Relaxed structures: MgAg2SnS4

In MgAg2SnS4, every Ag atom was replaced by K or Au. Each began in the structure of MgAg2SnS4, and the atoms and the lattice relaxed within its symmetry.

MgAg2SnS4 (P-42m), relaxed in PBEsol (VASP):
{"group": "P-42m", "cell": {"a": 5.653, "c": 5.806}, "sites": [["Ag", "2e", 0, 0.5, 0], ["Mg", "1b", 0.5, 0.5, 0.5], ["S", "4n", 0.2477, 0.2477, 0.258], ["Sn", "1c", 0, 0, 0.5]]}

MgAg2SnS4 (P-42m), relaxed in SCAN (VASP):
{"group": "P-42m", "cell": {"a": 5.643, "c": 5.925}, "sites": [["Ag", "2e", 0, 0.5, 0], ["Mg", "1b", 0.5, 0.5, 0.5], ["S", "4n", 0.2479, 0.2479, 0.2636], ["Sn", "1c", 0, 0, 0.5]]}

MgAg2SnS4 (P-42m), relaxed in OFR2 (VASP):
{"group": "P-42m", "cell": {"a": 5.626, "c": 5.896}, "sites": [["Ag", "2e", 0, 0.5, 0], ["Mg", "1b", 0.5, 0.5, 0.5], ["S", "4n", 0.2484, 0.2484, 0.2623], ["Sn", "1c", 0, 0, 0.5]]}

MgAg2SnS4 (P-42m), relaxed in LDA (SIESTA):
{"group": "P-42m", "cell": {"a": 5.632, "c": 5.765}, "sites": [["Ag", "2e", 0, 0.5, 0], ["Mg", "1b", 0.5, 0.5, 0.5], ["S", "4n", 0.2492, 0.2492, 0.2547], ["Sn", "1c", 0, 0, 0.5]]}

MgK2SnS4 (P-42m), unstable to distortion according to a learned potential, relaxed in PBEsol (VASP):
{"group": "P-42m", "cell": {"a": 5.651, "c": 7.385}, "sites": [["K", "2e", 0, 0.5, 0], ["Mg", "1b", 0.5, 0.5, 0.5], ["S", "4n", 0.2447, 0.2447, 0.3086], ["Sn", "1c", 0, 0, 0.5]]}

MgK2SnS4 (P-42m), unstable to distortion according to a learned potential, relaxed in OFR2 (VASP):
{"group": "P-42m", "cell": {"a": 5.628, "c": 7.376}, "sites": [["K", "2e", 0, 0.5, 0], ["Mg", "1b", 0.5, 0.5, 0.5], ["S", "4n", 0.2457, 0.2457, 0.3087], ["Sn", "1c", 0, 0, 0.5]]}

MgK2SnS4 (P-42m), unstable to distortion according to a learned potential, relaxed in LDA (SIESTA):
{"group": "P-42m", "cell": {"a": 5.588, "c": 7.336}, "sites": [["K", "2e", 0, 0.5, 0], ["Mg", "1b", 0.5, 0.5, 0.5], ["S", "4n", 0.2463, 0.2463, 0.3038], ["Sn", "1c", 0, 0, 0.5]]}

MgAu2SnS4 (P-42m), unstable to distortion according to a learned potential, relaxed in PBEsol (VASP):
{"group": "P-42m", "cell": {"a": 5.725, "c": 5.605}, "sites": [["Au", "2e", 0, 0.5, 0], ["Mg", "1b", 0.5, 0.5, 0.5], ["S", "4n", 0.2484, 0.2484, 0.2507], ["Sn", "1c", 0, 0, 0.5]]}

MgAu2SnS4 (P-42m), unstable to distortion according to a learned potential, relaxed in SCAN (VASP):
{"group": "P-42m", "cell": {"a": 5.722, "c": 5.621}, "sites": [["Au", "2e", 0, 0.5, 0], ["Mg", "1b", 0.5, 0.5, 0.5], ["S", "4n", 0.2488, 0.2488, 0.2528], ["Sn", "1c", 0, 0, 0.5]]}

MgAu2SnS4 (P-42m), unstable to distortion according to a learned potential, relaxed in OFR2 (VASP):
{"group": "P-42m", "cell": {"a": 5.702, "c": 5.683}, "sites": [["Au", "2e", 0, 0.5, 0], ["Mg", "1b", 0.5, 0.5, 0.5], ["S", "4n", 0.249, 0.249, 0.2557], ["Sn", "1c", 0, 0, 0.5]]}

MgAu2SnS4 (P-42m), unstable to distortion according to a learned potential, relaxed in LDA (SIESTA):
{"group": "P-42m", "cell": {"a": 5.716, "c": 5.577}, "sites": [["Au", "2e", 0, 0.5, 0], ["Mg", "1b", 0.5, 0.5, 0.5], ["S", "4n", 0.2498, 0.2498, 0.2499], ["Sn", "1c", 0, 0, 0.5]]}

MgK2SnS4 (P-42m), held on the lattice of MgAg2SnS4, relaxed in r2SCAN (VASP):
{"group": "P-42m", "cell": {"a": 5.646, "c": 5.971}, "sites": [["K", "2e", 0, 0.5, 0], ["Mg", "1b", 0.5, 0.5, 0.5], ["S", "4n", 0.25, 0.25, 0.3035], ["Sn", "1c", 0, 0, 0.5]]}

MgK2SnS4 (P-42m), held on the lattice of MgAg2SnS4, relaxed in PBEsol (VASP):
{"group": "P-42m", "cell": {"a": 5.653, "c": 5.806}, "sites": [["K", "2e", 0, 0.5, 0], ["Mg", "1b", 0.5, 0.5, 0.5], ["S", "4n", 0.2503, 0.2503, 0.3019], ["Sn", "1c", 0, 0, 0.5]]}

MgK2SnS4 (P-42m), held on the lattice of MgAg2SnS4, relaxed in OFR2 (VASP):
{"group": "P-42m", "cell": {"a": 5.625, "c": 5.898}, "sites": [["K", "2e", 0, 0.5, 0], ["Mg", "1b", 0.5, 0.5, 0.5], ["S", "4n", 0.2507, 0.2507, 0.302], ["Sn", "1c", 0, 0, 0.5]]}

MgK2SnS4 (P-42m), held on the lattice of MgAg2SnS4, relaxed in LDA (SIESTA):
{"group": "P-42m", "cell": {"a": 5.633, "c": 5.764}, "sites": [["K", "2e", 0, 0.5, 0], ["Mg", "1b", 0.5, 0.5, 0.5], ["S", "4n", 0.2513, 0.2513, 0.297], ["Sn", "1c", 0, 0, 0.5]]}
